Relaxed structures: amorphous Si83Zr17 oxynitride with 83% N

A learned potential made each cell by melting and quenching, and DFT then relaxed it at 0 K.

A cell of the glass, with its volume free (N48O10Si34Zr7), relaxed in r2SCAN+rVV10:
99
Lattice="10.4877 0 0 0 10.4877 0 0 0 10.4877" pbc="T T T"
N 4.329 4.818 0.218
N 1.225 4.911 0.24
Si 10.03 8.978 0.192
Si 5.867 1.725 0.313
N 8.757 5.609 0.302
O 3.728 9.445 0.481
N 6.208 0.027 0.602
N 0.235 7.45 0.716
Zr 0.601 2.878 0.829
Si 2.782 5.069 0.918
Si 7.997 7.069 0.92
N 7.01 2.855 0.971
O 6.38 6.736 1.123
N 4.402 1.502 1.33
N 1.875 1.056 1.542
Si 5.109 5.718 1.51
O 10.19 10.037 1.479
Si 4.802 10.222 1.525
N 3.491 6.459 1.786
N 2.51 3.719 2.066
Si 3.095 2.092 2.263
Si 0.105 7.343 2.401
N 8.853 7.438 2.46
Si 1.001 10.328 2.472
Si 6.555 3.193 2.619
N 10.382 3.52 2.659
N 5.508 4.559 2.662
Si 2.58 7.255 2.981
N 1.31 8.569 2.956
N 4.74 9.824 3.13
Si 1.292 4.309 3.225
N 1.156 6.103 3.206
N 7.799 3.957 3.481
O 8.802 1.488 3.601
N 6.164 1.745 3.623
Si 9.181 3.076 3.753
O 0.896 0.649 3.907
N 3.34 1.706 3.89
Si 8.121 8.033 3.866
Si 4.768 0.828 4.032
N 6.621 7.226 4.087
Si 7.512 0.94 4.433
Zr 6.482 5.24 4.432
N 3.384 7.533 4.435
N 7.61 9.695 4.395
N 1.63 3.509 4.725
Si 1.872 1.73 4.758
Zr 5.354 8.647 4.89
N 9.278 7.885 5.145
N 4.522 4.917 5.205
N 9.552 3.295 5.393
Zr 1.004 7.494 5.45
O 4.871 0.151 5.53
Si 3.73 6.336 5.567
Si 0.537 3.953 5.924
O 0.061 5.634 5.954
Si 8.332 9.049 5.983
N 7.438 1.496 6.145
O 1.719 1.256 6.27
N 6.708 4.167 6.514
Si 8.347 3.107 6.604
Si 4.922 4.011 6.567
N 2.395 6.173 6.587
N 6.736 8.924 6.621
O 4.543 2.46 6.66
N 4.696 7.266 6.824
N 1.255 8.705 6.98
N 9.259 9.953 7.022
Si 8.241 0.712 7.502
Zr 5.281 0.825 7.505
Zr 0.651 0.135 7.597
N 0.757 3.936 7.622
Si 10.288 5.386 7.609
N 9.337 1.972 7.706
N 8.814 4.606 7.674
Si 6.079 7.819 7.671
Si 7.256 5.074 7.906
Si 3.502 6.362 7.869
O 7.164 6.664 7.944
N 4.359 4.812 8.039
N 3.646 10.29 8.486
Si 1.236 8.005 8.559
N 7.115 0.375 8.71
Si 10.416 2.822 8.668
N 0.158 6.607 8.7
N 2.914 7.519 9.031
N 5.662 8.488 9.212
N 1.208 1.841 9.308
N 6.731 4.334 9.34
N 4.903 2.248 9.405
Si 5.033 4.009 9.405
Si 3.989 8.855 9.39
N 0.613 9.373 9.42
Si 6.942 9.574 9.852
Zr 2.967 1.056 9.955
N 9.488 3.196 10.088
Si 10.447 6.009 10.344
N 8.286 8.583 10.447
Si 8.016 4.002 10.452

A cell of the glass, with its volume free (N50O9Si35Zr7), relaxed in r2SCAN+rVV10:
101
Lattice="10.5974 0 0 0 10.5974 0 0 0 10.5974" pbc="T T T"
N 8.725 1.556 0.014
N 3.582 1.263 0.242
N 1.22 7.494 0.349
Zr 7.14 8.571 0.319
Si 4.404 10.26 0.272
Zr 0.812 4.302 0.596
Si 8.863 5.928 0.564
N 0.998 2.314 0.762
O 4.612 4.847 0.827
Si 1.996 0.923 0.878
N 5.888 10.215 0.973
Si 5.709 6.03 1.09
N 3.381 9.102 1.137
N 7.349 5.078 1.206
N 5.959 2.494 1.284
Zr 9.759 1.632 1.757
Si 1.082 6.883 1.907
Si 6.213 0.855 1.974
N 1.878 5.36 2.03
N 9.993 6.229 2.005
O 7.772 0.622 2.417
N 2.163 0.423 2.531
N 7.751 8.43 2.491
O 5.567 6.639 2.643
Si 2.755 9.36 2.716
N 3.464 2.999 2.843
Si 5.127 2.738 2.858
N 9.003 3.313 2.916
Si 7.562 4.359 2.869
N 10.024 10.573 2.934
N 1.485 8.103 3.095
Si 8.439 9.853 3.095
Si 2.372 4.279 3.216
Si 6.872 7.248 3.404
N 5.364 1.138 3.454
Si 2.426 1.756 3.594
N 1.18 3.022 3.629
N 6.116 3.853 3.698
N 7.841 5.824 3.686
Si 9.475 6.041 3.67
O 3.863 9.239 3.9
Si 10.203 3.234 4.277
O 2.983 5.162 4.402
Si 10.055 0.16 4.666
Si 0.829 8.149 4.706
N 10.184 4.886 4.806
N 8.554 9.882 4.821
N 9.722 7.39 4.877
N 6.683 7.833 5.027
N 2.885 1.076 5.072
Zr 4.692 10.575 5.138
N 10.034 1.816 5.309
N 0.75 9.753 5.265
Si 5.939 3.901 5.389
Si 8.29 8.372 5.546
Si 2.798 5.983 5.768
N 1.36 6.897 5.792
O 4.073 6.97 5.81
O 4.488 3.252 5.917
Si 10.422 6.094 6.012
Si 1.956 0.063 6.115
Si 5.652 7.042 6.229
N 6.984 3.021 6.425
N 6.148 5.38 6.357
N 6.377 0.084 6.697
N 3.252 9.875 6.898
N 2.688 4.827 7.014
Si 10.303 1.816 7.087
Si 7.192 1.51 7.159
N 8.284 8.31 7.24
N 1.097 0.896 7.319
Si 3.919 3.678 7.417
N 9.64 5.924 7.512
N 5.523 8.166 7.543
Si 6.587 4.289 7.631
N 8.842 1.176 7.701
Si 6.852 9.319 7.72
N 0.036 3.413 7.811
Si 1.627 4.06 8.143
Si 3.972 8.811 8.099
Si 9.255 7.426 8.423
N 2.842 2.858 8.547
Si 9.486 4.536 8.529
O 0.249 7.834 8.508
N 5.189 3.922 8.562
N 7.84 4.324 8.667
Zr 2.616 0.671 8.751
O 6.804 1.746 8.88
N 2.793 7.936 9.037
N 7.521 9.784 9.228
N 4.319 10.033 9.212
Si 8.16 0.732 9.251
Si 1.415 6.948 9.303
N 1.438 5.221 9.386
N 8.708 7.167 10.031
N 1.466 10.354 10.295
Zr 4.254 3.209 10.374
Zr 7.548 3.255 10.416
N 9.526 4.523 10.351
Si 2.232 8.814 10.509
N 5.827 7.235 10.589
